Relaxed point defects in SbSr3Br3 (I4132)

Each is one defect in a periodic cell, named by the atoms that it adds and removes. Nearby atoms may have rearranged, and its site needn't be the most stable one. Unless it was free, the lattice is the bulk crystal's, which may come from another functional.

Se in place of one Br atom (Br23Sb8SeSr24, charge +1), relaxed in r2SCAN:
56
Lattice="0 0 -12.9307 0 12.9307 0 12.9307 0 0" pbc="T T T"
Sb 10.782 4.851 -11.839
Sr 1.451 4.869 -11.608
Sr 11.249 1.556 -11.456
Sr 11.172 8.144 -11.4
Sr 1.562 11.332 -11.354
Sb 1.502 1.646 -11.333
Sr 4.739 1.564 -11.285
Br 4.648 4.794 -11.259
Br 1.393 8.073 -11.334
Br 4.737 11.349 -11.299
Br 11.278 11.315 -11.323
Br 7.979 1.655 -11.184
Br 7.979 8.018 -11.181
Sr 7.659 4.828 -10.903
Br 1.332 4.862 -8.414
Br 11.285 1.667 -8.275
Sr 11.171 4.844 -8.273
Sb 11.268 8.039 -8.194
Sr 1.593 8.084 -8.161
Sr 1.566 1.62 -8.108
Br 4.765 1.578 -8.069
Sb 1.595 11.313 -8.109
Sr 4.826 11.313 -8.05
Sr 11.301 11.307 -8.125
Br 4.85 8.108 -7.965
Sr 8.052 8.122 -7.96
Br 8.077 4.88 -7.856
Br 8.084 11.263 -7.943
Br 11.332 4.884 -5.089
Br 1.633 8.132 -4.981
Br 11.333 11.262 -4.961
Br 1.758 1.567 -4.892
Sr 11.365 8.123 -4.938
Sr 1.664 11.325 -4.869
Sr 4.935 1.61 -4.805
Sr 4.874 8.073 -4.767
Sb 4.903 11.304 -4.817
Sr 8.125 11.293 -4.769
Sb 8.136 8.018 -4.716
Br 8.144 1.65 -4.625
Br 5.175 4.838 -4.611
Sr 8.264 4.822 -4.616
Sr 11.837 4.86 -2.036
Br 11.4 1.623 -1.681
Sr 1.734 1.707 -1.653
Br 11.378 8.077 -1.705
Sb 5.016 1.655 -1.565
Se 1.805 4.773 -1.633
Br 5.076 8.056 -1.58
Sr 4.897 11.334 -1.585
Br 8.113 11.295 -1.575
Br 1.747 11.408 -1.632
Sr 4.768 4.869 -1.493
Sr 8.216 8.124 -1.513
Sr 8.191 1.552 -1.439
Sb 8.648 4.841 -1.055

Se in place of one Br atom (Br47Sb16SeSr48, charge -1), relaxed in r2SCAN:
112
Lattice="-12.9307 -12.9307 0 -12.9307 0 -12.9307 0 -12.9307 -12.9307" pbc="T T T"
Br -21.023 -21.056 -24.296
Sb -24.245 -24.243 -24.247
Br -17.741 -17.821 -24.242
Br -14.504 -14.539 -24.193
Br -24.293 -21.01 -21.078
Br -14.498 -11.316 -21.066
Br -21.056 -24.299 -21.021
Br -17.734 -20.96 -21.008
Sr -17.772 -17.785 -21.005
Sb -14.551 -17.777 -21.016
Br -21.014 -17.731 -20.96
Br -17.778 -14.595 -20.962
Sr -14.533 -14.559 -21.014
Sb -11.314 -14.553 -21.008
Sr -11.309 -11.327 -21.017
Br -20.942 -21.02 -17.781
Sr -17.792 -21.005 -17.768
Br -14.597 -20.961 -17.774
Sr -21.013 -17.791 -17.764
Sb -17.783 -17.774 -17.782
Sr -14.558 -17.779 -17.794
Br -24.244 -17.718 -17.847
Br -11.314 -17.729 -17.837
Sb -21.013 -14.556 -17.783
Sr -17.791 -14.555 -17.776
Br -14.55 -14.594 -17.831
Sr -11.302 -14.531 -17.771
Sb -8.076 -14.548 -17.783
Br -11.252 -11.377 -17.822
Sr -8.085 -11.313 -17.758
Br -14.611 -8.039 -17.828
Br -17.819 -24.251 -17.739
Br -17.828 -11.317 -17.736
Sb -17.83 -21.011 -14.552
Sr -17.797 -17.803 -14.558
Br -8.031 -17.789 -14.6
Br -20.948 -17.736 -14.593
Br -4.894 -14.553 -14.6
Br -24.196 -14.484 -14.551
Sr -21.008 -14.536 -14.56
Br -17.827 -14.549 -14.597
Br -11.264 -14.466 -14.556
Sr -8.092 -14.535 -14.555
Sr -11.311 -11.156 -14.551
Sb -17.728 -8.078 -14.55
Sr -14.362 -8.08 -14.551
Sr -8.266 -8.081 -14.552
Br -14.536 -24.195 -14.504
Br -11.314 -21.055 -14.507
Sr -14.595 -21.011 -14.539
Br -14.601 -17.826 -14.548
Sb -21.004 -11.313 -14.549
Sr -17.762 -11.292 -14.542
Br -14.578 -11.306 -14.475
Sb -8.058 -11.332 -14.546
Sr -4.861 -11.297 -14.547
Se -11.314 -8.135 -14.497
Br -14.617 -4.85 -14.544
Sr -11.317 -8.078 -11.476
Br -17.791 -11.272 -11.355
Br -4.838 -11.274 -11.357
Sb -14.554 -21.011 -11.32
Sr -11.334 -21.021 -11.329
Br -17.73 -17.824 -11.314
Sr -14.55 -17.789 -11.303
Br -11.364 -17.784 -11.27
Br -14.509 -14.56 -11.26
Br -21.061 -14.495 -11.314
Sr -11.319 -14.526 -11.327
Br -8.127 -14.514 -11.311
Sr -21.019 -11.311 -11.329
Sr -14.527 -11.301 -11.318
Sb -11.316 -11.333 -11.296
Sr -8.104 -11.311 -11.329
Sr -1.61 -11.301 -11.319
Br -8.051 -8.154 -11.325
Sr -17.768 -8.083 -11.334
Sb -14.571 -8.085 -11.3
Sr -4.865 -8.088 -11.339
Sr -14.545 -4.872 -11.32
Br -11.377 -4.806 -11.258
Sr -11.32 -1.612 -11.303
Br -11.364 -8.073 -8.166
Sb -14.546 -17.778 -8.076
Sr -11.324 -17.764 -8.082
Sr -14.533 -14.552 -8.083
Sb -11.314 -14.544 -8.086
Sr -8.095 -14.548 -8.078
Br -8.119 -11.37 -8.069
Br -14.501 -11.318 -8.115
Sr -11.31 -11.303 -8.102
Sr -14.536 -8.074 -8.098
Sr -1.619 -8.07 -8.096
Br -4.801 -8.033 -8.083
Sr -11.326 -4.859 -8.104
Sr -4.837 -4.854 -8.076
Sr -8.095 -1.617 -8.071
Br -17.781 -14.598 -8.035
Br -8.078 -4.8 -8.037
Br -14.545 -14.603 -4.899
Sr -11.304 -14.552 -4.866
Sr -8.071 -4.839 -4.853
Sb -4.847 -4.849 -4.856
Br -11.263 -11.364 -4.844
Sr -8.078 -11.329 -4.84
Br -8.027 -8.084 -4.805
Sr -4.831 -8.074 -4.829
Sr -1.616 -4.868 -4.842
Sr -4.855 -1.626 -4.845
Sr -11.294 -11.303 -1.608
Sr -8.033 -8.093 -1.619
Sr -4.837 -4.864 -1.627

Se in place of one Br atom (Br47Sb16SeSr48, atomic moments summing to 0.4 μB), relaxed in r2SCAN:
112
Lattice="-12.9307 -12.9307 0 -12.9307 0 -12.9307 0 -12.9307 -12.9307" pbc="T T T"
Sb -24.255 -24.237 -24.256
Br -21.051 -21.052 -24.273
Br -17.78 -17.832 -24.224
Br -14.52 -14.538 -24.21
Br -24.308 -21.005 -21.085
Br -14.504 -11.317 -21.072
Br -21.059 -24.293 -21.024
Br -17.764 -20.959 -20.982
Sr -17.789 -17.761 -20.984
Sb -14.559 -17.801 -21.046
Br -17.779 -14.589 -20.954
Sr -14.538 -14.557 -21.026
Sb -11.317 -14.545 -21.023
Sr -11.315 -11.317 -21.025
Br -21.015 -17.727 -20.949
Br -24.239 -17.711 -17.86
Br -11.306 -17.729 -17.859
Br -14.539 -14.605 -17.853
Br -20.924 -21.016 -17.771
Br -14.588 -20.965 -17.808
Sr -21.004 -17.783 -17.751
Sb -17.766 -17.775 -17.776
Sr -14.542 -17.784 -17.8
Sr -17.774 -14.558 -17.77
Sb -20.998 -14.543 -17.778
Sr -11.291 -14.527 -17.785
Sb -8.063 -14.545 -17.779
Br -11.227 -11.366 -17.828
Sr -8.055 -11.312 -17.758
Br -14.584 -8.036 -17.845
Br -17.792 -24.251 -17.711
Sr -17.78 -21.006 -17.74
Br -17.804 -11.302 -17.693
Sr -14.256 -8.069 -14.677
Sr -14.585 -21.008 -14.553
Br -14.586 -17.831 -14.554
Br -7.987 -17.795 -14.581
Br -20.931 -17.727 -14.577
Br -4.874 -14.55 -14.582
Br -24.174 -14.47 -14.558
Sr -20.995 -14.528 -14.553
Br -17.81 -14.538 -14.583
Br -11.251 -14.469 -14.562
Sr -11.277 -11.163 -14.571
Sr -8.211 -8.074 -14.552
Br -14.584 -4.852 -14.562
Br -14.531 -24.189 -14.506
Sb -17.82 -21.011 -14.528
Br -11.291 -21.047 -14.506
Sr -17.779 -17.795 -14.546
Sr -8.084 -14.525 -14.549
Sb -20.974 -11.284 -14.542
Sr -17.748 -11.328 -14.508
Br -14.557 -11.289 -14.525
Sb -8.04 -11.323 -14.538
Sr -4.848 -11.297 -14.523
Se -11.265 -8.131 -14.523
Sb -17.608 -8.073 -14.416
Sr -11.329 -8.062 -11.526
Sr -14.557 -11.341 -11.371
Sb -14.702 -8.078 -11.435
Sb -14.583 -21.01 -11.334
Sr -11.362 -21.008 -11.326
Br -17.75 -17.826 -11.3
Sr -14.57 -17.785 -11.313
Br -11.389 -17.774 -11.283
Br -14.525 -14.553 -11.281
Br -21.072 -14.495 -11.316
Sr -11.329 -14.523 -11.337
Br -8.147 -14.49 -11.309
Sr -21.042 -11.331 -11.314
Br -17.811 -11.26 -11.327
Sb -11.354 -11.303 -11.309
Sr -8.114 -11.296 -11.32
Br -4.852 -11.267 -11.335
Sr -1.621 -11.301 -11.321
Br -8.086 -8.138 -11.316
Sr -4.885 -8.084 -11.313
Sr -14.591 -4.821 -11.343
Br -11.427 -4.817 -11.285
Sr -11.326 -1.601 -11.317
Sr -17.906 -8.081 -11.198
Br -14.529 -11.301 -8.178
Br -11.453 -8.071 -8.238
Sb -14.557 -17.774 -8.09
Sr -11.329 -17.764 -8.101
Sr -14.543 -14.551 -8.092
Sb -11.321 -14.539 -8.097
Sr -8.099 -14.54 -8.077
Br -8.142 -11.356 -8.067
Sr -11.329 -11.31 -8.108
Sr -14.595 -8.085 -8.118
Sr -1.625 -8.071 -8.117
Sr -4.849 -4.856 -8.066
Sr -11.326 -4.843 -8.119
Sr -8.092 -1.614 -8.068
Br -17.78 -14.607 -8.018
Br -4.805 -8.038 -8.044
Br -8.083 -4.801 -8.022
Br -14.538 -14.591 -4.909
Sr -11.294 -14.541 -4.872
Br -11.244 -11.351 -4.854
Sr -1.599 -4.839 -4.869
Sr -8.064 -11.324 -4.84
Sr -4.784 -8.083 -4.81
Sb -4.837 -4.869 -4.823
Sr -8.066 -4.827 -4.841
Sr -4.843 -1.621 -4.835
Br -7.953 -8.076 -4.729
Sr -11.29 -11.297 -1.62
Sr -8.025 -8.073 -1.571
Sr -4.804 -4.816 -1.603
